Relaxed structures from a DFT study of pyridine adsorbed on bare monoclinic HfO2(001)

They can include metastable forms and reference structures, such as a clean host or a free molecule. Learned potentials proposed many of the starting structures, and made any amorphous part.

A slab (32 Hf and 64 O atoms), relaxed in r2SCAN+rVV10 with the first 24 atoms held:
96
Lattice="10.179 0 0 0 10.3684 0 0 0 27" pbc="T T F"
O 4.043 3.686 5
O 9.132 3.686 5
O 4.043 8.87 5
O 9.132 8.87 5
O 1.29 1.035 5.263
O 6.38 1.035 5.263
O 1.29 6.219 5.263
O 6.38 6.219 5.263
Hf 2.806 4.949 5.895
Hf 7.896 4.949 5.895
Hf 2.806 10.133 5.895
Hf 7.896 10.133 5.895
Hf 0.106 2.399 6.099
Hf 5.196 2.399 6.099
Hf 0.106 7.583 6.099
Hf 5.196 7.583 6.099
O 1.55 3.67 6.667
O 6.64 3.67 6.667
O 1.55 8.854 6.667
O 6.64 8.854 6.667
O 3.633 1.3 6.998
O 8.723 1.3 6.998
O 3.633 6.484 6.998
O 8.723 6.484 6.998
O 3.927 3.956 7.588
O 9.013 3.978 7.6
O 9.013 9.148 7.618
O 3.931 9.155 7.551
O 0.872 1.594 8
O 5.964 1.599 7.981
O 0.874 6.778 7.986
O 5.97 6.774 7.971
Hf 2.482 7.984 8.448
Hf 2.46 2.822 8.482
Hf 7.555 2.809 8.467
Hf 7.558 7.977 8.475
Hf 4.715 0.245 8.79
Hf 9.85 0.226 8.845
Hf 4.773 5.396 8.814
Hf 9.824 5.438 8.829
O 6.326 4.141 9.318
O 1.216 4.185 9.298
O 1.215 9.316 9.317
O 6.327 9.383 9.26
O 3.164 1.299 9.737
O 8.282 1.319 9.738
O 3.219 6.482 9.698
O 8.279 6.488 9.711
O 3.626 9.034 10.079
O 3.57 3.828 10.193
O 8.68 3.857 10.218
O 8.688 9.052 10.278
O 5.519 1.018 10.643
O 5.609 6.193 10.595
O 0.45 0.998 10.686
O 0.481 6.237 10.687
Hf 7.096 10.157 11.041
Hf 2.059 4.947 11.094
Hf 7.149 4.965 11.141
Hf 2.09 10.102 11.105
Hf 4.39 7.595 11.388
Hf 4.253 2.331 11.537
Hf 9.428 2.4 11.464
Hf 9.505 7.621 11.564
O 0.769 3.626 11.938
O 6.06 8.717 11.899
O 5.773 3.7 11.993
O 0.862 8.856 12.082
O 2.902 6.436 12.279
O 8.034 6.429 12.336
O 2.732 1.196 12.394
O 7.853 1.271 12.354
O 3.376 9.025 12.633
O 3.095 3.891 12.853
O 8.156 3.923 12.933
O 5.282 6.693 13.194
O 8.297 9.102 13.188
O 5.088 1.565 13.32
O 0.048 1.558 13.384
O 0.151 6.878 13.456
Hf 1.971 7.815 13.747
Hf 6.495 2.875 13.827
Hf 1.529 2.873 13.87
Hf 4.093 5.321 13.94
Hf 6.632 8.011 13.872
Hf 8.719 0.519 13.993
Hf 9.032 5.496 14.046
Hf 3.686 0.155 14.17
O 5.415 9.36 14.63
O 0.318 4.219 14.687
O 5.472 4.189 14.813
O 2.87 6.438 14.913
O 2.147 9.393 14.853
O 7.594 1.656 15.018
O 2.735 1.787 14.96
O 7.749 6.682 14.962
